Relaxed surfaces of TcSc17Mo3O36 (P1)

Miller indices refer to the conventional cell with roughly a = 9.2 Å, b = 9.3 Å, c = 8.7 Å, alpha = 90.3°, beta = 89.6°, gamma = 119.5°. A slab's termination, or an adsorbate's site, needn't be the most stable one. Unless it was free, the lattice is the bulk crystal's, which may come from another functional.

A (001) slab (6 Mo, 72 O, 34 Sc and 2 Tc atoms, net moment 2 μB), relaxed in r2SCAN with the first 55 atoms held:
114
Lattice="9.1934 0 0 -4.4968 8.0438 0 0 0 31.5378" pbc="T T F"
Sc 0.986 3.384 11.693
Sc -1.993 5.625 11.651
O -0.614 7.122 11.927
O -0.989 3.804 11.986
O 2.035 5.196 11.97
O 7.664 0.31 12.387
O 1.112 1.37 12.42
O 5.384 6.479 12.414
O 3.729 1.413 13.292
O 6.312 2.464 13.262
O 4.104 4.155 13.274
O 1.304 6.967 13.745
O 0.91 3.66 13.827
O -1.687 5.586 13.798
Sc -1.196 3.652 14.106
Sc 2.296 5.149 14.062
Sc -0.654 7.39 14.051
Mo 4.739 2.701 14.31
Sc 7.142 0.301 14.476
Sc 1.482 1.781 14.483
Sc 5.616 6.078 14.511
O 3.661 6.538 14.823
O -2.532 7.88 14.839
O -0.666 1.768 14.873
O 5.786 3.988 15.308
O 5.377 1.198 15.353
O 3.189 2.876 15.395
O -0.433 6.852 16.143
O 1.786 5.191 16.154
O -0.726 4.009 16.271
O 7.501 0.216 16.707
O 1.188 1.624 16.661
O 5.576 6.311 16.662
Tc -0.754 1.932 16.93
Sc 3.506 6.292 16.997
Sc -2.235 7.778 16.952
Mo 0.226 5.395 17.243
Sc 5.521 0.686 17.429
Sc 6.132 4.448 17.41
Sc 2.625 3.001 17.468
O 6.622 2.463 17.627
O 3.586 1.155 17.715
O 4.045 4.432 17.708
O -1.387 5.627 18.241
O 1.187 6.735 18.218
O 0.911 4.056 18.348
O -0.491 1.619 18.919
O -2.769 7.89 19.03
O 3.787 6.733 19.065
O 5.505 0.995 19.544
O 5.953 4.221 19.52
O 2.945 2.933 19.572
Sc 3.41 0.987 19.891
Sc 6.955 2.407 19.863
Sc 4.006 4.754 19.868
O -0.66 6.616 7.346
O -0.9 3.705 7.569
O 1.864 4.899 7.612
O 7.628 0.474 7.969
O 1.099 1.47 8.04
O 5.408 6.344 7.961
Mo 0.174 5.375 8.312
Sc 3.406 6.339 8.421
Sc -2.313 7.626 8.411
Tc -0.646 2.094 8.48
Sc 5.584 0.744 8.843
O 3.621 1.152 8.817
Sc 2.437 3.04 8.777
Sc 6.079 4.538 8.833
O 6.54 2.543 9.028
O 3.99 4.407 9.025
O 1.261 6.757 9.341
O -1.537 5.664 9.536
O 0.622 3.726 9.563
O -0.619 1.564 10.329
O 3.721 6.692 10.408
O -2.794 7.926 10.377
O 2.835 2.903 10.828
O 5.428 0.958 10.857
O 5.853 4.237 10.891
Sc 3.34 0.969 11.217
Sc 6.847 2.429 11.228
Sc 3.907 4.703 11.183
Mo -4.407 8.026 11.446
Sc 1.488 7.105 11.574
Mo 0.153 0.03 20.027
Sc 1.545 7.172 20.333
Sc 1.099 3.445 20.41
Sc -1.904 5.609 20.361
O -0.886 3.802 20.636
O -0.561 7.137 20.597
O 2.132 5.247 20.654
O 7.73 0.283 21.054
O 1.115 1.399 21.065
O 5.495 6.555 21.073
O 6.423 2.444 21.948
O 3.677 1.406 21.988
O 4.243 4.293 21.966
O 1.012 3.725 22.531
O -1.604 5.555 22.492
O 1.315 6.982 22.485
Sc -1.15 3.544 22.693
Sc 2.491 5.169 22.692
Sc -0.664 7.49 22.652
Sc 7.261 0.398 23.097
Sc 1.552 1.712 23.081
Sc 5.616 6.1 23.105
Mo 4.823 2.751 23.245
O -0.486 1.755 23.517
O 3.716 6.648 23.525
O -2.534 7.817 23.534
O 5.427 1.225 24.013
O 3.201 2.984 24.008
O 5.876 4.024 23.997

A (001) slab (6 Mo, 72 O, 34 Sc and 2 Tc atoms, net moment 4 μB), relaxed in r2SCAN with the first 56 atoms held:
114
Lattice="9.1934 0 0 -4.4968 8.0438 0 0 0 31.7142" pbc="T T F"
Sc 7.142 0.301 11.7
Sc 1.482 1.781 11.707
Sc 5.616 6.078 11.735
O 3.661 6.538 12.047
O -0.666 1.768 12.097
O -2.532 7.88 12.063
O 5.786 3.988 12.532
O 5.377 1.198 12.576
O 3.189 2.876 12.619
O 1.786 5.191 13.378
O -0.433 6.852 13.366
O -0.726 4.009 13.494
O 7.501 0.216 13.93
O 1.188 1.624 13.884
O 5.576 6.311 13.886
Tc -0.754 1.932 14.153
Sc 3.506 6.292 14.221
Sc -2.235 7.778 14.176
Mo 0.226 5.395 14.467
Sc 6.132 4.448 14.633
Sc 5.521 0.686 14.652
Sc 2.625 3.001 14.692
O 3.586 1.155 14.939
O 6.622 2.463 14.851
O 4.045 4.432 14.932
O 1.187 6.735 15.441
O -1.387 5.627 15.465
O 0.911 4.056 15.571
O -0.491 1.619 16.143
O 3.787 6.733 16.288
O -2.769 7.89 16.254
O 5.953 4.221 16.744
O 5.505 0.995 16.768
O 2.945 2.933 16.796
Sc 3.41 0.987 17.114
Sc 6.955 2.407 17.087
Sc 4.006 4.754 17.091
Mo 0.163 0.024 17.282
Sc 1.589 7.158 17.516
Sc 1.067 3.406 17.61
Sc -1.912 5.647 17.568
O -0.533 7.144 17.843
O -0.909 3.825 17.902
O 2.115 5.217 17.886
O 7.744 0.332 18.304
O 1.193 1.391 18.337
O 5.464 6.501 18.331
O 3.81 1.435 19.208
O 6.393 2.486 19.178
O 4.185 4.177 19.19
O 0.991 3.682 19.743
O -1.607 5.608 19.714
O 1.384 6.989 19.662
Sc -1.116 3.674 20.023
Sc 2.376 5.17 19.979
Sc -0.573 7.412 19.967
O -0.534 1.535 7.598
O 3.723 6.775 7.629
O -2.8 7.82 7.622
O 5.382 0.997 8.083
O 2.911 2.968 8.069
O 5.872 4.177 8.059
Mo 0.069 0.016 8.374
Sc 3.359 1.034 8.521
Sc 6.807 2.397 8.489
Sc 3.959 4.685 8.501
Sc -2.087 5.647 8.932
Sc 1.538 7.241 8.914
Sc 1.045 3.31 8.958
O -0.924 3.84 9.127
O 1.986 5.235 9.109
O -0.609 7.08 9.1
O 1.161 1.346 9.648
O 7.667 0.291 9.669
O 5.367 6.497 9.661
O 3.745 1.372 10.528
O 6.355 2.515 10.495
O 4.055 4.178 10.508
O 0.937 3.653 11.021
O -1.702 5.568 11.002
O 1.286 6.975 10.974
Sc -1.169 3.641 11.297
Sc 2.3 5.169 11.269
Sc -0.675 7.382 11.263
Mo 4.748 2.704 11.589
Mo 4.82 2.728 20.176
Sc 7.213 0.287 20.388
Sc 1.585 1.816 20.395
Sc 5.719 6.105 20.428
O -0.556 1.746 20.757
O 3.748 6.519 20.75
O -2.436 7.911 20.777
O 5.892 4.095 21.204
O 5.536 1.229 21.254
O 3.2 2.867 21.293
O 1.869 5.171 22.11
O -0.265 7.064 22.125
O -0.722 4.001 22.19
O -3.534 6.393 22.644
O 7.596 0.174 22.671
O 1.156 1.649 22.668
Tc -0.815 2.042 22.68
Sc 3.563 6.222 22.811
Sc -2.064 7.814 22.811
Sc 5.49 0.62 23.185
Sc 6.237 4.434 23.182
Sc 2.739 3.052 23.269
Mo 0.375 5.425 23.437
O 6.712 2.426 23.605
O 4.21 4.415 23.634
O 3.637 1.256 23.686
O -1.315 5.665 24.082
O 1.344 6.769 24.176
O 1.044 4.033 24.307
